Relaxed structures from a DFT study of TiF3 (Pm-3m)

They can include metastable forms and reference structures, such as a clean host or a free molecule. Learned potentials proposed many of the starting structures, and made any amorphous part.

A crystal (TiF3), relaxed in rev-vdW-DF2:
{"group": "Pm-3m", "cell": {"a": 3.914}, "sites": [["F", "3d", 0, 0, 0.5], ["Ti", "1a", 0, 0, 0]]}

A crystal (TiF3, net moment 1 μB), relaxed in rev-vdW-DF2:
{"group": "Pm-3m", "cell": {"a": 3.927}, "sites": [["F", "3d", 0, 0, 0.5], ["Ti", "1a", 0, 0, 0]]}

A crystal (TiF3), relaxed in rev-vdW-DF2:
{"group": "R-3c", "cell": {"a": 5.534, "c": 13.555}, "sites": [["F", "18e", 0, 0.4993, 0.25], ["Ti", "6b", 0, 0, 0]]}

A crystal (TiF3, net moment 2 μB), relaxed in rev-vdW-DF2:
{"group": "R-3c", "cell": {"a": 5.553, "c": 13.601}, "sites": [["F", "18e", 0, 0.4992, 0.25], ["Ti", "6b", 0, 0, 0]]}
